Relaxed structures: LaPtCu4

In LaPtCu4, one Pt atom in 6 was replaced by Co, Ni or Ag. All runs used one cell of 36 atoms, in which the atoms and the lattice relaxed.

LaPtCu4 (P-6m2), relaxed in PBEsol:
{"group": "P-6m2", "cell": {"a": 5.133, "c": 4.157}, "sites": [["Cu", "1c", "1/3", "2/3", 0], ["Cu", "3k", 0.0074, 0.5037, 0.5], ["La", "1a", 0, 0, 0], ["Pt", "1e", "2/3", "1/3", 0]]}

LaPtCu4 (P-6m2), relaxed in r2SCAN+rVV10:
{"group": "P-6m2", "cell": {"a": 5.157, "c": 4.163}, "sites": [["Cu", "1e", "2/3", "1/3", 0], ["Cu", "3k", 0.504, 0.008, 0.5], ["La", "1a", 0, 0, 0], ["Pt", "1c", "1/3", "2/3", 0]]}

LaPtCu4 (P-6m2), relaxed in HSE06:
{"group": "P-6m2", "cell": {"a": 5.205, "c": 4.252}, "sites": [["Cu", "1c", "1/3", "2/3", 0], ["Cu", "3k", 0.0053, 0.5026, 0.5], ["La", "1a", 0, 0, 0], ["Pt", "1e", "2/3", "1/3", 0]]}

Co substituting for Pt in LaPtCu4 (P-6m2), 1 in 6, relaxed in r2SCAN:
{"group": "P-62m", "cell": {"a": 8.931, "c": 8.324}, "sites": [["Co", "1a", 0, 0, 0], ["Cu", "3f", 0, 0.3361, 0], ["Cu", "3g", 0, 0.331, 0.5], ["Cu", "6i", 0, 0.1664, 0.2431], ["Cu", "12l", 0.1624, 0.495, 0.2498], ["La", "3f", 0, 0.6762, 0], ["La", "3g", 0, 0.6667, 0.5], ["Pt", "1b", 0, 0, 0.5], ["Pt", "2c", "1/3", "2/3", 0], ["Pt", "2d", "1/3", "2/3", 0.5]]}

Co substituting for Pt in LaPtCu4 (P-6m2), 1 in 6, relaxed in PBEsol:
{"group": "P-62m", "cell": {"a": 8.85, "c": 8.276}, "sites": [["Co", "1a", 0, 0, 0], ["Cu", "3f", 0, 0.6631, 0], ["Cu", "3g", 0, 0.6692, 0.5], ["Cu", "6i", 0, 0.8335, 0.2432], ["Cu", "12l", 0.1627, 0.6675, 0.2499], ["La", "3f", 0, 0.3237, 0], ["La", "3g", 0, 0.3335, 0.5], ["Pt", "1b", 0, 0, 0.5], ["Pt", "2c", "1/3", "2/3", 0], ["Pt", "2d", "1/3", "2/3", 0.5]]}

Co substituting for Pt in LaPtCu4 (P-6m2), 1 in 6, relaxed in r2SCAN+rVV10:
{"group": "P-62m", "cell": {"a": 8.888, "c": 8.29}, "sites": [["Co", "1a", 0, 0, 0], ["Cu", "3f", 0, 0.3364, 0], ["Cu", "3g", 0, 0.3309, 0.5], ["Cu", "6i", 0, 0.1665, 0.2431], ["Cu", "12l", 0.1623, 0.495, 0.2499], ["La", "3f", 0, 0.6763, 0], ["La", "3g", 0, 0.6667, 0.5], ["Pt", "1b", 0, 0, 0.5], ["Pt", "2c", "1/3", "2/3", 0], ["Pt", "2d", "1/3", "2/3", 0.5]]}

Co substituting for Pt in LaPtCu4 (P-6m2), 1 in 6, relaxed in HSE06:
{"group": "P-62m", "cell": {"a": 8.975, "c": 8.463}, "sites": [["Co", "1a", 0, 0, 0], ["Cu", "3f", 0, 0.3384, 0], ["Cu", "3g", 0, 0.3313, 0.5], ["Cu", "6i", 0, 0.1659, 0.2431], ["Cu", "12l", 0.1637, 0.4965, 0.2498], ["La", "3f", 0, 0.6767, 0], ["La", "3g", 0, 0.6669, 0.5], ["Pt", "1b", 0, 0, 0.5], ["Pt", "2c", "1/3", "2/3", 0], ["Pt", "2d", "1/3", "2/3", 0.5]]}

Ni substituting for Pt in LaPtCu4 (P-6m2), 1 in 6, relaxed in r2SCAN:
{"group": "P-62m", "cell": {"a": 8.944, "c": 8.325}, "sites": [["Cu", "3f", 0, 0.6669, 0], ["Cu", "3g", 0, 0.6688, 0.5], ["Cu", "6i", 0, 0.8338, 0.2434], ["Cu", "12l", 0.1625, 0.6678, 0.2499], ["La", "3f", 0, 0.3279, 0], ["La", "3g", 0, 0.3334, 0.5], ["Ni", "1a", 0, 0, 0], ["Pt", "1b", 0, 0, 0.5], ["Pt", "2c", "1/3", "2/3", 0], ["Pt", "2d", "1/3", "2/3", 0.5]]}

Ni substituting for Pt in LaPtCu4 (P-6m2), 1 in 6, relaxed in PBEsol:
{"group": "P-62m", "cell": {"a": 8.863, "c": 8.278}, "sites": [["Cu", "3f", 0, 0.666, 0], ["Cu", "3g", 0, 0.669, 0.5], ["Cu", "6i", 0, 0.8337, 0.2435], ["Cu", "12l", 0.1628, 0.6679, 0.2499], ["La", "3f", 0, 0.3277, 0], ["La", "3g", 0, 0.3336, 0.5], ["Ni", "1a", 0, 0, 0], ["Pt", "1b", 0, 0, 0.5], ["Pt", "2c", "1/3", "2/3", 0], ["Pt", "2d", "1/3", "2/3", 0.5]]}

Ni substituting for Pt in LaPtCu4 (P-6m2), 1 in 6, relaxed in r2SCAN+rVV10:
{"group": "P-62m", "cell": {"a": 8.901, "c": 8.29}, "sites": [["Cu", "3f", 0, 0.6665, 0], ["Cu", "3g", 0, 0.6689, 0.5], ["Cu", "6i", 0, 0.8337, 0.2434], ["Cu", "12l", 0.1624, 0.6678, 0.2499], ["La", "3f", 0, 0.3276, 0], ["La", "3g", 0, 0.3335, 0.5], ["Ni", "1a", 0, 0, 0], ["Pt", "1b", 0, 0, 0.5], ["Pt", "2c", "1/3", "2/3", 0], ["Pt", "2d", "1/3", "2/3", 0.5]]}

Ni substituting for Pt in LaPtCu4 (P-6m2), 1 in 6, relaxed in HSE06:
{"group": "P-62m", "cell": {"a": 8.99, "c": 8.466}, "sites": [["Cu", "3f", 0, 0.3342, 0], ["Cu", "3g", 0, 0.3321, 0.5], ["Cu", "6i", 0, 0.1658, 0.244], ["Cu", "12l", 0.1638, 0.4962, 0.2499], ["La", "3f", 0, 0.6715, 0], ["La", "3g", 0, 0.6667, 0.5], ["Ni", "1a", 0, 0, 0], ["Pt", "1b", 0, 0, 0.5], ["Pt", "2c", "1/3", "2/3", 0], ["Pt", "2d", "1/3", "2/3", 0.5]]}

Ag substituting for Pt in LaPtCu4 (P-6m2), 1 in 6, relaxed in r2SCAN:
{"group": "P-62m", "cell": {"a": 8.998, "c": 8.368}, "sites": [["Ag", "1a", 0, 0, 0], ["Cu", "3f", 0, 0.6734, 0], ["Cu", "3g", 0, 0.6634, 0.5], ["Cu", "6i", 0, 0.8287, 0.2525], ["Cu", "12l", 0.1629, 0.6673, 0.2499], ["La", "3f", 0, 0.3415, 0], ["La", "3g", 0, 0.3326, 0.5], ["Pt", "1b", 0, 0, 0.5], ["Pt", "2c", "1/3", "2/3", 0], ["Pt", "2d", "1/3", "2/3", 0.5]]}

Ag substituting for Pt in LaPtCu4 (P-6m2), 1 in 6, relaxed in PBEsol:
{"group": "P-62m", "cell": {"a": 8.914, "c": 8.321}, "sites": [["Ag", "1a", 0, 0, 0], ["Cu", "3f", 0, 0.6726, 0], ["Cu", "3g", 0, 0.6637, 0.5], ["Cu", "6i", 0, 0.8291, 0.2523], ["Cu", "12l", 0.1632, 0.6672, 0.2498], ["La", "3f", 0, 0.3409, 0], ["La", "3g", 0, 0.3326, 0.5], ["Pt", "1b", 0, 0, 0.5], ["Pt", "2c", "1/3", "2/3", 0], ["Pt", "2d", "1/3", "2/3", 0.5]]}

Ag substituting for Pt in LaPtCu4 (P-6m2), 1 in 6, relaxed in r2SCAN+rVV10:
{"group": "P-62m", "cell": {"a": 8.954, "c": 8.332}, "sites": [["Ag", "1a", 0, 0, 0], ["Cu", "3f", 0, 0.327, 0], ["Cu", "3g", 0, 0.3364, 0.5], ["Cu", "6i", 0, 0.1713, 0.2523], ["Cu", "12l", 0.1629, 0.4956, 0.2499], ["La", "3f", 0, 0.659, 0], ["La", "3g", 0, 0.6674, 0.5], ["Pt", "1b", 0, 0, 0.5], ["Pt", "2c", "1/3", "2/3", 0], ["Pt", "2d", "1/3", "2/3", 0.5]]}

Ag substituting for Pt in LaPtCu4 (P-6m2), 1 in 6, relaxed in HSE06:
{"group": "P-62m", "cell": {"a": 9.048, "c": 8.512}, "sites": [["Ag", "1a", 0, 0, 0], ["Cu", "3f", 0, 0.6737, 0], ["Cu", "3g", 0, 0.6627, 0.5], ["Cu", "6i", 0, 0.8297, 0.2531], ["Cu", "12l", 0.1644, 0.6674, 0.2498], ["La", "3f", 0, 0.3431, 0], ["La", "3g", 0, 0.3323, 0.5], ["Pt", "1b", 0, 0, 0.5], ["Pt", "2c", "1/3", "2/3", 0], ["Pt", "2d", "1/3", "2/3", 0.5]]}
